Relaxed surfaces of Co8Ge3As5 (Pm)

Miller indices refer to the conventional cell with roughly a = 10.3 Å, b = 3.4 Å, c = 5.8 Å, beta = 90.2°. A slab's termination, or an adsorbate's site, needn't be the most stable one. Unless it was free, the lattice is the bulk crystal's, which may come from another functional.

A (011) slab (15 As, 24 Co and 9 Ge atoms), relaxed in r2SCAN with the first 24 atoms held:
48
Lattice="6.7749 0 0 -0.025 10.333 0 0 0 21.9569" pbc="T T F"
As 4.515 3.55 5.782
As 4.5 8.722 5.783
As 1.114 9.386 5.84
Ge 1.12 4.21 5.994
Co 5.87 5.16 6.718
Co 2.588 2.582 6.779
Co 2.54 7.767 6.765
Co 5.884 10.304 6.759
Co 6.44 2.639 6.943
Co 3.121 5.099 6.932
Co 6.451 7.837 6.942
Co 3.095 10.248 6.935
Ge 1.128 0.998 7.669
As 4.523 1.568 7.669
Ge 1.098 6.17 7.69
As 4.516 6.748 7.656
As 2.832 3.635 8.726
Ge 6.246 4.181 8.742
As 2.819 8.779 8.725
As 6.242 9.336 8.747
Co 0.934 2.587 9.603
Co 4.251 5.191 9.565
Co 0.902 7.762 9.592
Co 4.261 10.325 9.578
Co 4.704 2.584 9.779
Co 1.384 5.148 9.824
Co 4.712 7.767 9.783
Co 1.338 10.3 9.822
As 2.824 1.508 10.64
Ge 6.186 6.172 10.632
As 2.824 6.673 10.646
Ge 6.215 1.084 10.652
Ge 4.572 4.161 11.742
As 1.154 3.589 11.772
As 1.142 8.74 11.769
As 4.559 9.355 11.771
Co 5.975 7.701 12.444
Co 2.575 0.055 12.458
Co 6.013 2.529 12.491
Co 2.547 5.249 12.466
Co 6.568 0.013 12.635
Co 3.108 2.562 12.595
Co 3.11 7.754 12.591
Co 6.578 5.197 12.671
Ge 4.55 6.114 13.42
Ge 4.565 0.994 13.506
As 1.18 1.591 13.625
As 1.165 6.784 13.63

A (011) slab with H added as an adsorbate (15 As, 24 Co, 9 Ge and 1 H atoms), relaxed in r2SCAN with the first 24 atoms held:
49
Lattice="6.7749 0 0 -0.025 10.333 0 0 0 21.9569" pbc="T T F"
As 4.515 3.55 5.782
As 4.5 8.722 5.783
As 1.114 9.386 5.84
Ge 1.12 4.21 5.994
Co 5.87 5.16 6.718
Co 2.588 2.582 6.779
Co 2.54 7.767 6.765
Co 5.884 10.304 6.759
Co 6.44 2.639 6.943
Co 3.121 5.099 6.932
Co 6.451 7.837 6.942
Co 3.095 10.248 6.935
Ge 1.128 0.998 7.669
As 4.523 1.568 7.669
Ge 1.098 6.17 7.69
As 4.516 6.748 7.656
As 2.832 3.635 8.726
Ge 6.246 4.181 8.742
As 2.819 8.779 8.725
As 6.242 9.336 8.747
Co 0.934 2.587 9.603
Co 4.251 5.191 9.565
Co 0.902 7.762 9.592
Co 4.261 10.325 9.578
Co 4.705 2.586 9.792
Co 1.382 5.148 9.828
Co 4.718 7.762 9.79
Co 1.336 10.302 9.828
As 2.825 1.497 10.65
As 2.821 6.678 10.649
Ge 6.218 1.089 10.664
Ge 6.188 6.159 10.652
As 1.163 3.6 11.732
Ge 4.544 4.157 11.708
As 1.131 8.749 11.769
As 4.563 9.34 11.774
Co 2.582 0.051 12.47
Co 2.542 5.249 12.47
Co 5.978 7.672 12.453
Co 3.085 2.564 12.605
Co 6.036 2.603 12.6
Co 3.088 7.757 12.601
Co 6.573 0.043 12.654
Co 6.538 5.149 12.77
Ge 4.516 6.121 13.435
Ge 4.568 1.001 13.496
As 1.153 6.773 13.641
As 1.22 1.571 13.665
H 6.171 3.806 13.66

A (011) slab with H added as an adsorbate (15 As, 24 Co, 9 Ge and 1 H atoms), relaxed in r2SCAN with the first 24 atoms held:
49
Lattice="6.7749 0 0 -0.025 10.333 0 0 0 21.9569" pbc="T T F"
As 1.174 1.596 5.778
As 1.157 6.795 5.775
Ge 4.563 0.992 5.903
Ge 4.547 6.11 5.983
Co 6.576 5.19 6.716
Co 6.568 0.003 6.751
Co 3.101 2.581 6.78
Co 3.104 7.769 6.789
Co 2.577 0.061 6.946
Co 6.016 2.53 6.915
Co 2.545 5.252 6.929
Co 5.981 7.702 6.955
As 1.152 3.598 7.66
Ge 4.568 4.161 7.688
As 1.143 8.75 7.668
As 4.559 9.351 7.658
Ge 6.231 1.046 8.73
As 2.837 1.553 8.732
Ge 6.189 6.142 8.747
As 2.838 6.701 8.725
Co 4.744 2.579 9.605
Co 1.412 5.162 9.568
Co 4.744 7.771 9.597
Co 1.383 10.312 9.578
Co 4.328 0 9.808
Co 0.972 2.585 9.806
Co 4.284 5.201 9.842
Co 0.938 7.762 9.786
Ge 6.251 4.152 10.641
As 6.241 9.311 10.65
As 2.844 3.676 10.664
As 2.828 8.826 10.659
Ge 1.15 1 11.728
As 4.507 1.564 11.725
Ge 1.086 6.187 11.743
As 4.522 6.751 11.777
Co 3.107 5.111 12.478
Co 6.451 7.875 12.47
Co 3.095 10.254 12.48
Co 2.603 2.593 12.615
Co 6.415 2.56 12.562
Co 2.555 7.78 12.625
Co 5.947 0.01 12.721
Co 5.857 5.121 12.682
Ge 1.105 4.195 13.392
H 6.275 1.393 13.63
As 4.513 8.74 13.635
As 1.156 9.37 13.587
As 4.464 3.578 13.665

A (011) slab with H added as an adsorbate (15 As, 24 Co, 9 Ge and 1 H atoms), relaxed in r2SCAN with the first 24 atoms held:
49
Lattice="6.7749 0 0 -0.025 10.333 0 0 0 21.9569" pbc="T T F"
As 4.515 3.55 5.782
As 4.5 8.722 5.783
As 1.114 9.386 5.84
Ge 1.12 4.21 5.994
Co 5.87 5.16 6.718
Co 2.588 2.582 6.779
Co 2.54 7.767 6.765
Co 5.884 10.304 6.759
Co 6.44 2.639 6.943
Co 3.121 5.099 6.932
Co 6.451 7.837 6.942
Co 3.095 10.248 6.935
Ge 1.128 0.998 7.669
As 4.523 1.568 7.669
Ge 1.098 6.17 7.69
As 4.516 6.748 7.656
As 2.832 3.635 8.726
Ge 6.246 4.181 8.742
As 2.819 8.779 8.725
As 6.242 9.336 8.747
Co 0.934 2.587 9.603
Co 4.251 5.191 9.565
Co 0.902 7.762 9.592
Co 4.261 10.325 9.578
Co 4.702 2.589 9.774
Co 1.384 5.148 9.826
Co 4.709 7.765 9.782
Co 1.335 10.302 9.814
Ge 6.219 1.095 10.649
As 2.825 1.506 10.636
Ge 6.182 6.172 10.626
As 2.828 6.672 10.64
Ge 4.577 4.15 11.75
As 1.141 8.728 11.747
As 1.151 3.588 11.762
As 4.551 9.377 11.814
Co 2.548 0.057 12.43
Co 5.969 7.704 12.435
Co 6.026 2.522 12.527
Co 2.551 5.243 12.456
Co 6.579 0.001 12.608
Co 3.097 2.562 12.613
Co 3.109 7.749 12.585
Co 6.58 5.2 12.662
Ge 4.552 6.112 13.419
Ge 4.56 1.017 13.568
As 1.178 1.571 13.588
As 1.168 6.785 13.622
H 4.543 0.487 15.013

A (011) slab with S added as an adsorbate (15 As, 24 Co, 9 Ge and 1 S atoms), relaxed in r2SCAN with the first 24 atoms held:
49
Lattice="6.7749 0 0 -0.025 10.333 0 0 0 21.9569" pbc="T T F"
As 4.515 3.55 5.782
As 4.5 8.722 5.783
As 1.114 9.386 5.84
Ge 1.12 4.21 5.994
Co 5.87 5.16 6.718
Co 2.588 2.582 6.779
Co 2.54 7.767 6.765
Co 5.884 10.304 6.759
Co 6.44 2.639 6.943
Co 3.121 5.099 6.932
Co 6.451 7.837 6.942
Co 3.095 10.248 6.935
Ge 1.128 0.998 7.669
As 4.523 1.568 7.669
Ge 1.098 6.17 7.69
As 4.516 6.748 7.656
As 2.832 3.635 8.726
Ge 6.246 4.181 8.742
As 2.819 8.779 8.725
As 6.242 9.336 8.747
Co 0.934 2.587 9.603
Co 4.251 5.191 9.565
Co 0.902 7.762 9.592
Co 4.261 10.325 9.578
Co 4.705 2.577 9.783
Co 4.7 7.768 9.789
Co 1.343 10.306 9.843
Co 1.377 5.144 9.867
Ge 6.189 6.211 10.644
Ge 6.209 1.071 10.656
As 2.832 1.528 10.7
As 2.818 6.686 10.656
Ge 4.603 4.149 11.65
As 1.1 3.561 11.719
As 1.124 8.729 11.786
As 4.526 9.31 11.767
Co 2.543 0.086 12.498
Co 6.016 2.513 12.509
Co 2.493 5.166 12.46
Co 5.959 7.687 12.507
Co 3.085 7.697 12.641
Co 6.545 5.185 12.651
Co 6.503 10.331 12.655
Co 3.145 2.67 12.809
Ge 4.525 0.947 13.508
Ge 4.535 6.025 13.508
As 1.117 6.788 13.64
As 1.098 1.57 13.668
S 3.184 4.25 14.343

A (011) slab with S added as an adsorbate (15 As, 24 Co, 9 Ge and 1 S atoms), relaxed in r2SCAN with the first 24 atoms held:
49
Lattice="6.7749 0 0 -0.025 10.333 0 0 0 21.9569" pbc="T T F"
As 1.174 1.596 5.778
As 1.157 6.795 5.775
Ge 4.563 0.992 5.903
Ge 4.547 6.11 5.983
Co 6.576 5.19 6.716
Co 6.568 0.003 6.751
Co 3.101 2.581 6.78
Co 3.104 7.769 6.789
Co 2.577 0.061 6.946
Co 6.016 2.53 6.915
Co 2.545 5.252 6.929
Co 5.981 7.702 6.955
As 1.152 3.598 7.66
Ge 4.568 4.161 7.688
As 1.143 8.75 7.668
As 4.559 9.351 7.658
Ge 6.231 1.046 8.73
As 2.837 1.553 8.732
Ge 6.189 6.142 8.747
As 2.838 6.701 8.725
Co 4.744 2.579 9.605
Co 1.412 5.162 9.568
Co 4.744 7.771 9.597
Co 1.383 10.312 9.578
Co 0.986 2.585 9.796
Co 0.944 7.766 9.788
Co 4.297 10.327 9.811
Co 4.289 5.207 9.875
Ge 6.25 4.114 10.65
As 6.25 9.32 10.633
As 2.85 3.653 10.665
As 2.82 8.822 10.714
Ge 1.064 6.191 11.65
As 4.568 6.788 11.723
Ge 1.156 1.022 11.774
As 4.538 1.592 11.787
Co 6.465 2.658 12.518
Co 3.168 5.191 12.454
Co 6.452 7.862 12.474
Co 3.121 10.222 12.514
Co 5.896 5.169 12.65
Co 5.916 10.315 12.632
Co 2.597 2.653 12.655
Co 2.498 7.696 12.805
Ge 1.132 4.31 13.496
As 4.554 3.556 13.626
As 1.143 9.438 13.623
As 4.574 8.747 13.655
S 2.465 6.096 14.337
